Relaxed crystal structures

Sr5O4 (I4/mmm), relaxed in r2SCAN:
{"group": "I4/mmm", "cell": {"a": 8.979, "c": 5.108}, "sites": [["Sr", "2a", 0, 0, 0], ["Sr", "8j", 0.1915, 0.5, 0], ["O", "8i", 0.3052, 0, 0]]}

Sr5O4 (R-3m), relaxed in r2SCAN:
{"group": "R-3m", "cell": {"a": 3.7, "c": 46.172}, "sites": [["Sr", "3a", 0, 0, 0], ["Sr", "6c", 0, 0, 0.2059], ["Sr", "6c", 0, 0, 0.3968], ["O", "6c", 0, 0, 0.0966], ["O", "6c", 0, 0, 0.3012]]}

Sr5O4 (P4/nmm), relaxed in r2SCAN:
{"group": "P4/nmm", "origin": 2, "cell": {"a": 3.672, "c": 109.963}, "sites": [["Sr", "2c", 0.25, 0.25, 0.0117], ["Sr", "2c", 0.25, 0.25, 0.9649], ["Sr", "2c", 0.25, 0.25, 0.0585], ["Sr", "2c", 0.25, 0.25, 0.9182], ["Sr", "2c", 0.25, 0.25, 0.1052], ["Sr", "2c", 0.25, 0.25, 0.8714], ["Sr", "2c", 0.25, 0.25, 0.152], ["Sr", "2c", 0.25, 0.25, 0.8246], ["Sr", "2c", 0.25, 0.25, 0.1988], ["Sr", "2c", 0.25, 0.25, 0.7779], ["Sr", "2c", 0.25, 0.25, 0.2455], ["Sr", "2c", 0.25, 0.25, 0.7311], ["Sr", "2c", 0.25, 0.25, 0.2923], ["Sr", "2c", 0.25, 0.25, 0.6843], ["Sr", "2c", 0.25, 0.25, 0.3391], ["Sr", "2c", 0.25, 0.25, 0.6378], ["Sr", "2c", 0.25, 0.25, 0.3888], ["Sr", "2c", 0.25, 0.25, 0.5797], ["Sr", "2c", 0.25, 0.25, 0.4518], ["Sr", "2c", 0.25, 0.25, 0.5161], ["O", "2c", 0.25, 0.25, 0.9883], ["O", "2c", 0.25, 0.25, 0.0351], ["O", "2c", 0.25, 0.25, 0.9415], ["O", "2c", 0.25, 0.25, 0.0818], ["O", "2c", 0.25, 0.25, 0.8948], ["O", "2c", 0.25, 0.25, 0.1286], ["O", "2c", 0.25, 0.25, 0.848], ["O", "2c", 0.25, 0.25, 0.1754], ["O", "2c", 0.25, 0.25, 0.8012], ["O", "2c", 0.25, 0.25, 0.2221], ["O", "2c", 0.25, 0.25, 0.7545], ["O", "2c", 0.25, 0.25, 0.2689], ["O", "2c", 0.25, 0.25, 0.7077], ["O", "2c", 0.25, 0.25, 0.3157], ["O", "2c", 0.25, 0.25, 0.6609], ["O", "2c", 0.25, 0.25, 0.3625]]}

Sr5O4 (Cmcm), relaxed in r2SCAN:
{"group": "Cmcm", "cell": {"a": 5.142, "b": 119.487, "c": 5.141}, "sites": [["Sr", "4c", 0, 0.0108, 0.25], ["Sr", "4c", 0, 0.4892, 0.25], ["Sr", "4c", 0, 0.9676, 0.25], ["Sr", "4c", 0, 0.5324, 0.25], ["Sr", "4c", 0, 0.0541, 0.25], ["Sr", "4c", 0, 0.4459, 0.25], ["Sr", "4c", 0, 0.9243, 0.25], ["Sr", "4c", 0, 0.5757, 0.25], ["Sr", "4c", 0, 0.0974, 0.25], ["Sr", "4c", 0, 0.4027, 0.25], ["Sr", "4c", 0, 0.881, 0.25], ["Sr", "4c", 0, 0.619, 0.25], ["Sr", "4c", 0, 0.1407, 0.25], ["Sr", "4c", 0, 0.3596, 0.25], ["Sr", "4c", 0, 0.8376, 0.25], ["Sr", "4c", 0, 0.6624, 0.25], ["Sr", "4c", 0, 0.1857, 0.25], ["Sr", "4c", 0, 0.2968, 0.25], ["Sr", "4c", 0, 0.2221, 0.25], ["Sr", "4c", 0, 0.2593, 0.25], ["O", "4c", 0, 0.9892, 0.25], ["O", "4c", 0, 0.5108, 0.25], ["O", "4c", 0, 0.0325, 0.25], ["O", "4c", 0, 0.4676, 0.25], ["O", "4c", 0, 0.9459, 0.25], ["O", "4c", 0, 0.5541, 0.25], ["O", "4c", 0, 0.0758, 0.25], ["O", "4c", 0, 0.4244, 0.25], ["O", "4c", 0, 0.9027, 0.25], ["O", "4c", 0, 0.5973, 0.25], ["O", "4c", 0, 0.1193, 0.25], ["O", "4c", 0, 0.3815, 0.25], ["O", "4c", 0, 0.8592, 0.25], ["O", "4c", 0, 0.6408, 0.25], ["O", "4c", 0, 0.1646, 0.25], ["O", "4c", 0, 0.3397, 0.25]]}

Sr5O4 (P-3m1), relaxed in r2SCAN:
{"group": "P-3m1", "cell": {"a": 3.701, "c": 123.225}, "sites": [["Sr", "1a", 0, 0, 0], ["Sr", "2d", "1/3", "2/3", 0.0239], ["Sr", "2d", "1/3", "2/3", 0.9521], ["Sr", "2c", 0, 0, 0.0718], ["Sr", "2d", "1/3", "2/3", 0.0958], ["Sr", "2d", "1/3", "2/3", 0.8803], ["Sr", "2c", 0, 0, 0.1436], ["Sr", "2d", "1/3", "2/3", 0.1676], ["Sr", "2d", "1/3", "2/3", 0.8085], ["Sr", "2c", 0, 0, 0.2155], ["Sr", "2d", "1/3", "2/3", 0.2394], ["Sr", "2d", "1/3", "2/3", 0.7367], ["Sr", "2c", 0, 0, 0.2873], ["Sr", "2d", "1/3", "2/3", 0.3112], ["Sr", "2d", "1/3", "2/3", 0.6649], ["Sr", "2c", 0, 0, 0.359], ["Sr", "2d", "1/3", "2/3", 0.3831], ["Sr", "2d", "1/3", "2/3", 0.5873], ["Sr", "2c", 0, 0, 0.4418], ["Sr", "2d", "1/3", "2/3", 0.4709], ["Sr", "1b", 0, 0, 0.5], ["O", "2d", "1/3", "2/3", 0.988], ["O", "2c", 0, 0, 0.0359], ["O", "2d", "1/3", "2/3", 0.0598], ["O", "2d", "1/3", "2/3", 0.9162], ["O", "2c", 0, 0, 0.1077], ["O", "2d", "1/3", "2/3", 0.1317], ["O", "2d", "1/3", "2/3", 0.8444], ["O", "2c", 0, 0, 0.1796], ["O", "2d", "1/3", "2/3", 0.2035], ["O", "2d", "1/3", "2/3", 0.7726], ["O", "2c", 0, 0, 0.2514], ["O", "2d", "1/3", "2/3", 0.2753], ["O", "2d", "1/3", "2/3", 0.7007], ["O", "2c", 0, 0, 0.3232], ["O", "2d", "1/3", "2/3", 0.3472], ["O", "2d", "1/3", "2/3", 0.6288]]}

Sr5O4 (Pmmn), relaxed in r2SCAN:
{"group": "Pmmn", "origin": 2, "cell": {"a": 3.705, "b": 5.152, "c": 78.466}, "sites": [["Sr", "2a", 0.25, 0.25, 0.0116], ["Sr", "2a", 0.25, 0.25, 0.9653], ["Sr", "2a", 0.25, 0.25, 0.0578], ["Sr", "2a", 0.25, 0.25, 0.919], ["Sr", "2a", 0.25, 0.25, 0.1041], ["Sr", "2a", 0.25, 0.25, 0.8728], ["Sr", "2a", 0.25, 0.25, 0.1504], ["Sr", "2a", 0.25, 0.25, 0.8265], ["Sr", "2a", 0.25, 0.25, 0.1966], ["Sr", "2a", 0.25, 0.25, 0.7802], ["Sr", "2a", 0.25, 0.25, 0.2429], ["Sr", "2a", 0.25, 0.25, 0.734], ["Sr", "2a", 0.25, 0.25, 0.2892], ["Sr", "2a", 0.25, 0.25, 0.6879], ["Sr", "2a", 0.25, 0.25, 0.3357], ["Sr", "2a", 0.25, 0.25, 0.642], ["Sr", "2a", 0.25, 0.25, 0.3834], ["Sr", "2a", 0.25, 0.25, 0.5827], ["Sr", "2a", 0.25, 0.25, 0.4508], ["Sr", "2a", 0.25, 0.25, 0.5162], ["O", "2b", 0.25, 0.75, 0.0116], ["O", "2b", 0.25, 0.75, 0.9653], ["O", "2b", 0.25, 0.75, 0.0579], ["O", "2b", 0.25, 0.75, 0.919], ["O", "2b", 0.25, 0.75, 0.1041], ["O", "2b", 0.25, 0.75, 0.8727], ["O", "2b", 0.25, 0.75, 0.1504], ["O", "2b", 0.25, 0.75, 0.8264], ["O", "2b", 0.25, 0.75, 0.1967], ["O", "2b", 0.25, 0.75, 0.7801], ["O", "2b", 0.25, 0.75, 0.243], ["O", "2b", 0.25, 0.75, 0.7338], ["O", "2b", 0.25, 0.75, 0.2893], ["O", "2b", 0.25, 0.75, 0.6875], ["O", "2b", 0.25, 0.75, 0.3357], ["O", "2b", 0.25, 0.75, 0.6411]]}

Sr5O4 (P4/nmm), relaxed in r2SCAN:
{"group": "P4/nmm", "origin": 2, "cell": {"a": 3.676, "c": 54.51}, "sites": [["Sr", "2c", 0.25, 0.25, 0.0236], ["Sr", "2c", 0.25, 0.25, 0.1179], ["Sr", "2c", 0.25, 0.25, 0.2121], ["Sr", "2c", 0.25, 0.25, 0.3065], ["Sr", "2c", 0.25, 0.25, 0.4065], ["Sr", "2c", 0.25, 0.25, 0.5313], ["Sr", "2c", 0.25, 0.25, 0.6469], ["Sr", "2c", 0.25, 0.25, 0.7407], ["Sr", "2c", 0.25, 0.25, 0.835], ["Sr", "2c", 0.25, 0.25, 0.9293], ["O", "2c", 0.25, 0.25, 0.0707], ["O", "2c", 0.25, 0.25, 0.165], ["O", "2c", 0.25, 0.25, 0.2593], ["O", "2c", 0.25, 0.25, 0.3536], ["O", "2c", 0.25, 0.25, 0.6936], ["O", "2c", 0.25, 0.25, 0.7879], ["O", "2c", 0.25, 0.25, 0.8821], ["O", "2c", 0.25, 0.25, 0.9764]]}
